Relaxed structures from a DFT study of Cr on Ru's site at the coherent twin boundary on (111) in Ru (Fm-3m)

They can include metastable forms and reference structures, such as a clean host or a free molecule. Learned potentials proposed many of the starting structures, and made any amorphous part.

A guest at one site (CrRu191, net moment 1.4 μB), relaxed in r2SCAN:
192
Lattice="8.0305 -4.6364 0 0 9.2729 0 0 0 34.8831" pbc="T T T"
Ru 4.015 -2.318 0.041
Ru 6.691 -2.316 0.041
Cr 0 0 0.041
Ru 2.68 0 0.041
Ru 5.354 0 0.041
Ru 1.34 2.321 0.041
Ru 4.015 2.318 0.041
Ru 6.691 2.316 0.041
Ru 0 4.636 0.041
Ru 2.677 4.636 0.041
Ru 5.351 4.636 0.041
Ru 1.34 6.952 0.041
Ru 5.362 -3.096 2.225
Ru 1.339 -0.773 2.233
Ru 4.012 -0.774 2.232
Ru 6.695 -0.775 2.232
Ru 0 1.547 2.233
Ru 2.668 1.541 2.225
Ru 5.354 1.549 2.232
Ru 1.336 3.862 2.232
Ru 4.018 3.862 2.232
Ru 6.691 3.863 2.233
Ru 0 6.192 2.225
Ru 2.677 6.185 2.232
Ru 6.696 -3.866 4.398
Ru 2.676 -1.545 4.393
Ru 5.352 -1.544 4.399
Ru 1.335 0.771 4.398
Ru 4.017 0.774 4.399
Ru 6.692 0.77 4.399
Ru 0 3.09 4.393
Ru 2.679 3.092 4.399
Ru 5.354 3.091 4.393
Ru 1.339 5.407 4.399
Ru 4.013 5.41 4.399
Ru 0 7.731 4.398
Ru 4.015 -2.318 6.622
Ru 6.691 -2.318 6.624
Ru 0 0 6.625
Ru 2.677 0.001 6.624
Ru 5.354 0 6.619
Ru 1.339 2.318 6.624
Ru 4.016 2.319 6.622
Ru 6.693 2.317 6.624
Ru 0 4.636 6.622
Ru 2.677 4.636 6.619
Ru 5.353 4.637 6.624
Ru 1.338 6.954 6.624
Ru 5.354 -3.091 8.761
Ru 1.339 -0.773 8.762
Ru 4.016 -0.773 8.761
Ru 6.692 -0.772 8.761
Ru 0 1.546 8.762
Ru 2.677 1.546 8.761
Ru 5.353 1.545 8.761
Ru 1.339 3.864 8.761
Ru 4.015 3.864 8.761
Ru 6.692 3.864 8.762
Ru 0 6.182 8.761
Ru 2.677 6.182 8.761
Ru 4.015 -2.318 10.899
Ru 6.692 -2.318 10.899
Ru 0 0 10.899
Ru 2.677 0 10.899
Ru 5.354 0 10.898
Ru 1.338 2.318 10.899
Ru 4.016 2.319 10.899
Ru 6.692 2.318 10.899
Ru 0 4.636 10.899
Ru 2.677 4.636 10.898
Ru 5.354 4.636 10.899
Ru 1.339 6.955 10.899
Ru 6.692 -3.864 13.125
Ru 2.677 -1.545 13.125
Ru 5.353 -1.545 13.125
Ru 1.338 0.773 13.125
Ru 4.015 0.773 13.125
Ru 6.692 0.772 13.125
Ru 0 3.091 13.125
Ru 2.677 3.091 13.125
Ru 5.354 3.091 13.125
Ru 1.338 5.409 13.125
Ru 4.015 5.409 13.125
Ru 0 7.727 13.125
Ru 5.354 -3.091 15.291
Ru 1.338 -0.773 15.291
Ru 4.015 -0.773 15.291
Ru 6.692 -0.773 15.291
Ru 0 1.545 15.291
Ru 2.677 1.546 15.291
Ru 5.354 1.546 15.291
Ru 1.338 3.864 15.291
Ru 4.015 3.864 15.291
Ru 6.692 3.864 15.291
Ru 0 6.182 15.291
Ru 2.677 6.182 15.291
Ru 4.015 -2.318 17.482
Ru 6.692 -2.318 17.482
Ru 0 0 17.482
Ru 2.677 0 17.482
Ru 5.354 0 17.482
Ru 1.338 2.318 17.482
Ru 4.015 2.318 17.482
Ru 6.692 2.318 17.482
Ru 0 4.636 17.482
Ru 2.677 4.636 17.482
Ru 5.354 4.636 17.482
Ru 1.338 6.955 17.482
Ru 6.692 -3.864 19.674
Ru 2.677 -1.546 19.674
Ru 5.354 -1.546 19.674
Ru 1.338 0.773 19.674
Ru 4.015 0.773 19.674
Ru 6.692 0.773 19.674
Ru 0 3.091 19.674
Ru 2.677 3.091 19.674
Ru 5.354 3.091 19.674
Ru 1.338 5.409 19.674
Ru 4.015 5.409 19.674
Ru 0 7.727 19.674
Ru 5.354 -3.091 21.84
Ru 1.338 -0.773 21.84
Ru 4.015 -0.773 21.84
Ru 6.692 -0.772 21.84
Ru 0 1.545 21.84
Ru 2.677 1.545 21.84
Ru 5.353 1.545 21.84
Ru 1.338 3.864 21.84
Ru 4.015 3.863 21.84
Ru 6.692 3.864 21.84
Ru 0 6.182 21.84
Ru 2.677 6.182 21.84
Ru 4.016 -2.319 24.066
Ru 6.692 -2.318 24.066
Ru 0 0 24.065
Ru 2.677 0 24.066
Ru 5.354 0 24.067
Ru 1.339 2.318 24.066
Ru 4.015 2.318 24.066
Ru 6.692 2.318 24.066
Ru 0 4.637 24.066
Ru 2.677 4.636 24.067
Ru 5.354 4.637 24.066
Ru 1.338 6.954 24.066
Ru 6.692 -3.864 26.203
Ru 2.677 -1.546 26.203
Ru 5.353 -1.545 26.204
Ru 1.339 0.773 26.203
Ru 4.016 0.773 26.204
Ru 6.692 0.772 26.204
Ru 0 3.091 26.203
Ru 2.677 3.091 26.204
Ru 5.354 3.091 26.203
Ru 1.339 5.409 26.204
Ru 4.015 5.409 26.204
Ru 0 7.727 26.203
Ru 4.016 -2.319 28.343
Ru 6.693 -2.317 28.34
Ru 0 0 28.339
Ru 2.677 -0.001 28.34
Ru 5.354 0 28.346
Ru 1.338 2.319 28.34
Ru 4.015 2.318 28.343
Ru 6.691 2.318 28.34
Ru 0 4.637 28.343
Ru 2.677 4.636 28.346
Ru 5.353 4.636 28.34
Ru 1.339 6.955 28.34
Ru 5.354 -3.091 30.572
Ru 1.335 -0.771 30.566
Ru 4.017 -0.774 30.566
Ru 6.692 -0.77 30.566
Ru 0 1.542 30.566
Ru 2.676 1.545 30.572
Ru 5.352 1.544 30.566
Ru 1.339 3.866 30.566
Ru 4.013 3.863 30.566
Ru 6.696 3.866 30.566
Ru 0 6.183 30.572
Ru 2.679 6.181 30.566
Ru 6.691 -3.863 32.732
Ru 2.668 -1.541 32.74
Ru 5.354 -1.549 32.732
Ru 1.339 0.773 32.732
Ru 4.012 0.774 32.732
Ru 6.695 0.775 32.732
Ru 0 3.081 32.74
Ru 2.677 3.088 32.732
Ru 5.362 3.096 32.74
Ru 1.336 5.411 32.732
Ru 4.018 5.41 32.732
Ru 0 7.726 32.732
